Relaxed structures: Pnnm InS(010) on Pmn21 Cu2MgSiSe4(010)

6 cells of InS(010) on 2 of Cu2MgSiSe4(010), with [001] along [100]; the film is strained by +0.1% and −3.5% in the plane and +1.5% along its normal. The learned potential PET-MAD placed the film on the substrate, for up to three pairs of terminations. DFT then relaxed up to 6 Å on each side of the interface, with the rest of the substrate held and the rest of the film rigid, and the same atoms of each slab alone.

The interface (32 Cu, 60 In, 16 Mg, 60 S, 64 Se and 16 Si atoms), relaxed in r2SCAN+rVV10:
248
Lattice="0 7.916 0 -12.9898 0 0 0 0 67.2" pbc="T T F"
Se -12.236 1.826 7.011
Se -5.741 1.826 7.011
Se -12.236 6.089 7.012
Se -5.741 6.089 7.012
Cu -10.071 1.979 7.83
Cu -3.576 1.979 7.83
Cu -10.074 5.93 7.834
Cu -3.579 5.93 7.834
Se -8.787 7.913 7.979
Se -2.292 7.913 7.979
Si -12.964 0 8.171
Si -6.469 0 8.171
Mg -12.835 3.958 8.348
Mg -6.34 3.958 8.348
Se -8.974 3.956 8.455
Se -2.479 3.956 8.455
Se -12.277 0.002 10.379
Se -5.782 0.002 10.379
Mg -9.687 7.915 10.404
Mg -3.192 7.915 10.404
Si -9.695 3.958 10.628
Si -3.2 3.958 10.628
Se -11.981 3.958 10.761
Se -5.486 3.958 10.761
Cu -6.499 1.954 11.576
Cu -0.004 1.954 11.576
Cu -6.499 5.962 11.576
Cu -0.004 5.962 11.576
Se -8.885 2.12 11.713
Se -2.39 2.12 11.713
Se -8.885 5.796 11.713
Se -2.39 5.796 11.713
Se -12.132 1.838 13.847
Se -5.637 1.838 13.847
Se -12.132 6.078 13.847
Se -5.637 6.078 13.847
Cu -9.746 2.004 13.984
Cu -3.251 2.004 13.984
Cu -9.746 5.912 13.984
Cu -3.251 5.912 13.984
Se -8.732 0 14.835
Se -2.237 0 14.835
Si -12.933 0 14.965
Si -6.438 0 14.965
Mg -12.912 3.958 15.118
Mg -6.417 3.958 15.118
Se -8.998 3.958 15.173
Se -2.503 3.958 15.173
Se -12.245 0 17.15
Mg -9.665 0 17.205
Se -5.75 0 17.15
Mg -3.17 0 17.205
Si -9.686 3.958 17.358
Si -3.191 3.958 17.358
Se -11.98 3.958 17.488
Se -5.485 3.958 17.488
Cu -6.499 1.954 18.339
Cu -0.004 1.954 18.339
Cu -6.499 5.962 18.339
Cu -0.004 5.962 18.339
Se -8.885 2.12 18.476
Se -2.39 2.12 18.476
Se -8.885 5.796 18.476
Se -2.39 5.796 18.476
Se -12.132 1.838 20.61
Se -5.637 1.838 20.61
Se -12.132 6.078 20.61
Se -5.637 6.078 20.61
Cu -9.746 2.004 20.747
Cu -3.251 2.004 20.747
Cu -9.746 5.912 20.747
Cu -3.251 5.912 20.747
Se -8.732 0 21.598
Se -2.237 0 21.598
Si -12.933 0 21.728
Si -6.438 0 21.728
Mg -12.912 3.958 21.881
Se -8.998 3.958 21.936
Mg -6.417 3.958 21.881
Se -2.503 3.958 21.936
Se -12.245 0 23.913
Se -5.75 0 23.913
Mg -9.665 0 23.968
Mg -3.17 0 23.968
Si -9.686 3.958 24.12
Si -3.191 3.958 24.12
Se -11.98 3.958 24.251
Se -5.485 3.958 24.251
Cu -6.499 1.954 25.102
Cu -0.004 1.954 25.102
Cu -6.499 5.962 25.102
Cu -0.004 5.962 25.102
Se -8.885 2.12 25.238
Se -2.39 2.12 25.238
Se -8.885 5.796 25.238
Se -2.39 5.796 25.238
Se -12.096 1.844 27.343
Se -5.677 1.847 27.392
Se -12.097 6.093 27.355
Se -5.665 6.119 27.407
Cu -9.71 1.989 27.527
Cu -3.298 1.969 27.474
Cu -9.718 5.877 27.526
Cu -3.291 5.937 27.48
Se -2.2 -0.001 28.235
Se -8.765 7.889 28.448
Si -12.904 0.016 28.47
Mg -12.964 3.963 28.548
Si -6.47 0.03 28.55
Se -2.554 3.951 28.553
Se -8.957 3.932 28.749
Mg -6.379 3.98 28.7
Mg -3.163 7.868 30.583
Se -12.229 0.074 30.664
Se -5.758 0.129 30.747
Si -3.122 3.946 30.769
Mg -9.671 7.748 30.843
Si -9.702 3.788 30.915
Se -11.966 4.031 30.886
Se -5.435 4.091 31.059
Cu -12.981 2.075 31.849
Se -2.384 2.064 31.769
Se -2.316 5.786 31.794
Cu -6.532 2.133 31.931
Cu -12.916 6.012 31.87
Cu -6.453 6.107 31.967
Se -8.949 1.973 32.078
Se -8.832 5.544 32.185
S -12.139 2.201 33.964
S -12.11 6.221 33.977
S -6.312 2.506 34.229
S -6.309 6.545 34.255
S -2.753 7.833 34.339
S -2.728 3.893 34.456
In -7.959 4.616 34.804
In -0.223 0.247 35.017
In -0.174 4.203 34.981
In -7.611 0.628 35.306
In -3.928 1.899 35.319
In -3.909 5.873 35.387
In -9.295 0.743 37.641
In -9.161 4.687 37.573
In -0.611 0.813 37.675
In -4.915 0.874 37.704
In -4.99 4.832 37.7
In -0.581 4.764 37.657
S -10.83 2.754 37.938
S -10.827 6.667 37.939
S -6.641 2.869 38.005
S -2.243 6.744 38.047
S -6.638 6.829 38.012
S -2.244 2.794 38.056
S -8.739 0.821 40.127
S -4.41 0.821 40.127
S -0.08 0.821 40.127
S -8.739 4.779 40.127
S -4.41 4.779 40.127
S -0.08 4.779 40.127
In -11.471 2.796 40.494
In -7.141 2.796 40.494
In -2.811 2.796 40.494
In -11.471 6.754 40.494
In -7.141 6.754 40.494
In -2.811 6.754 40.494
In -10.488 2.733 43.094
In -6.158 2.733 43.094
In -1.828 2.733 43.094
In -10.488 6.691 43.094
In -6.158 6.691 43.094
In -1.828 6.691 43.094
S -8.886 0.752 43.459
S -4.556 0.752 43.459
S -0.226 0.752 43.459
S -8.886 4.71 43.459
S -4.556 4.71 43.459
S -0.226 4.71 43.459
S -11.051 2.733 45.561
S -6.721 2.733 45.561
S -2.391 2.733 45.561
S -11.051 6.691 45.561
S -6.721 6.691 45.561
S -2.391 6.691 45.561
In -12.653 0.755 45.924
In -8.323 0.755 45.924
In -3.993 0.755 45.924
In -12.653 4.713 45.924
In -8.323 4.713 45.924
In -3.993 4.713 45.924
In -9.309 0.819 48.523
In -4.979 0.819 48.523
In -0.649 0.819 48.523
In -9.309 4.777 48.523
In -4.979 4.777 48.523
In -0.649 4.777 48.523
S -10.908 2.802 48.886
S -6.578 2.802 48.886
S -2.248 2.802 48.886
S -10.908 6.76 48.886
S -6.578 6.76 48.886
S -2.248 6.76 48.886
S -8.739 0.821 50.985
S -4.41 0.821 50.985
S -0.08 0.821 50.985
S -8.739 4.779 50.985
S -4.41 4.779 50.985
S -0.08 4.779 50.985
In -11.471 2.796 51.352
In -7.141 2.796 51.352
In -2.811 2.796 51.352
In -11.471 6.754 51.352
In -7.141 6.754 51.352
In -2.811 6.754 51.352
In -10.488 2.733 53.952
In -6.158 2.733 53.952
In -1.828 2.733 53.952
In -10.488 6.691 53.952
In -6.158 6.691 53.952
In -1.828 6.691 53.952
S -8.886 0.752 54.317
S -4.556 0.752 54.317
S -0.226 0.752 54.317
S -8.886 4.71 54.317
S -4.556 4.71 54.317
S -0.226 4.71 54.317
S -11.048 2.731 56.433
S -6.718 2.731 56.433
S -2.388 2.731 56.433
S -11.048 6.689 56.433
S -6.718 6.689 56.433
S -2.388 6.689 56.433
In -12.646 0.754 56.776
In -8.316 0.754 56.776
In -3.986 0.754 56.776
In -12.646 4.712 56.776
In -8.316 4.712 56.776
In -3.986 4.712 56.776
In -9.579 0.736 59.249
In -5.25 0.736 59.249
In -0.919 0.736 59.249
In -9.579 4.694 59.249
In -5.25 4.694 59.249
In -0.919 4.694 59.249
S -10.687 2.716 60.192
S -6.357 2.716 60.192
S -2.027 2.716 60.192
S -10.687 6.674 60.192
S -6.357 6.674 60.192
S -2.027 6.674 60.192

The strained slab of Pnnm InS(010) alone (60 In and 60 S atoms), relaxed in r2SCAN+rVV10:
120
Lattice="0 7.916 0 -12.9898 0 0 0 0 40.32" pbc="T T F"
S -12.17 2.212 7.026
S -12.171 6.17 7.026
S -2.818 3.655 7.134
S -2.818 7.613 7.134
S -6.553 2.008 7.53
S -6.553 5.967 7.53
In -0.247 0.22 7.947
In -0.247 4.178 7.947
In -3.977 1.671 8.143
In -3.977 5.63 8.143
In -7.464 0.015 8.848
In -7.463 3.973 8.848
In -0.562 0.819 10.694
In -0.562 4.777 10.694
In -9.371 0.751 10.751
In -4.545 0.938 10.755
In -9.37 4.709 10.751
In -4.544 4.896 10.755
S -10.93 2.723 11.061
S -6.323 2.888 11.11
S -10.93 6.681 11.061
S -6.323 6.846 11.11
S -2.235 2.807 11.165
S -2.235 6.765 11.165
S -8.708 0.842 13.222
S -4.378 0.842 13.222
S -0.048 0.842 13.222
S -8.708 4.8 13.222
S -4.378 4.8 13.222
S -0.048 4.8 13.222
In -11.439 2.817 13.589
In -7.109 2.817 13.589
In -2.779 2.817 13.589
In -11.439 6.775 13.589
In -7.109 6.775 13.589
In -2.779 6.775 13.589
In -10.456 2.754 16.189
In -6.127 2.754 16.189
In -1.797 2.754 16.189
In -10.456 6.712 16.189
In -6.127 6.712 16.189
In -1.797 6.712 16.189
S -8.854 0.773 16.554
S -4.525 0.773 16.554
S -0.195 0.773 16.554
S -8.854 4.731 16.554
S -4.525 4.731 16.554
S -0.195 4.731 16.554
S -11.02 2.754 18.656
S -6.69 2.754 18.656
S -2.36 2.754 18.656
S -11.02 6.712 18.656
S -6.69 6.712 18.656
S -2.36 6.712 18.656
In -12.622 0.776 19.02
In -8.292 0.776 19.02
In -3.962 0.776 19.02
In -12.622 4.734 19.02
In -8.292 4.734 19.02
In -3.962 4.734 19.02
In -9.277 0.84 21.618
In -4.948 0.84 21.618
In -0.618 0.84 21.618
In -9.277 4.798 21.618
In -4.948 4.798 21.618
In -0.618 4.798 21.618
S -10.876 2.823 21.981
S -6.546 2.823 21.981
S -2.216 2.823 21.981
S -10.876 6.781 21.981
S -6.546 6.781 21.981
S -2.216 6.781 21.981
S -8.708 0.842 24.08
S -4.378 0.842 24.08
S -0.048 0.842 24.08
S -8.708 4.8 24.08
S -4.378 4.8 24.08
S -0.048 4.8 24.08
In -11.439 2.817 24.447
In -7.109 2.817 24.447
In -2.779 2.817 24.447
In -11.439 6.775 24.447
In -7.109 6.775 24.447
In -2.779 6.775 24.447
In -10.456 2.754 27.047
In -6.127 2.754 27.047
In -1.797 2.754 27.047
In -10.456 6.712 27.047
In -6.127 6.712 27.047
In -1.797 6.712 27.047
S -8.854 0.773 27.412
S -4.525 0.773 27.412
S -0.195 0.773 27.412
S -8.854 4.731 27.412
S -4.525 4.731 27.412
S -0.195 4.731 27.412
S -11.017 2.752 29.528
S -6.687 2.752 29.528
S -2.357 2.752 29.528
S -11.017 6.71 29.528
S -6.687 6.71 29.528
S -2.357 6.71 29.528
In -12.615 0.775 29.871
In -8.285 0.775 29.871
In -3.955 0.775 29.871
In -12.615 4.733 29.871
In -8.285 4.733 29.871
In -3.955 4.733 29.871
In -9.548 0.757 32.344
In -5.218 0.757 32.344
In -0.888 0.757 32.344
In -9.548 4.715 32.344
In -5.218 4.715 32.344
In -0.888 4.715 32.344
S -10.655 2.737 33.287
S -6.326 2.737 33.287
S -1.996 2.737 33.287
S -10.655 6.695 33.287
S -6.326 6.695 33.287
S -1.996 6.695 33.287
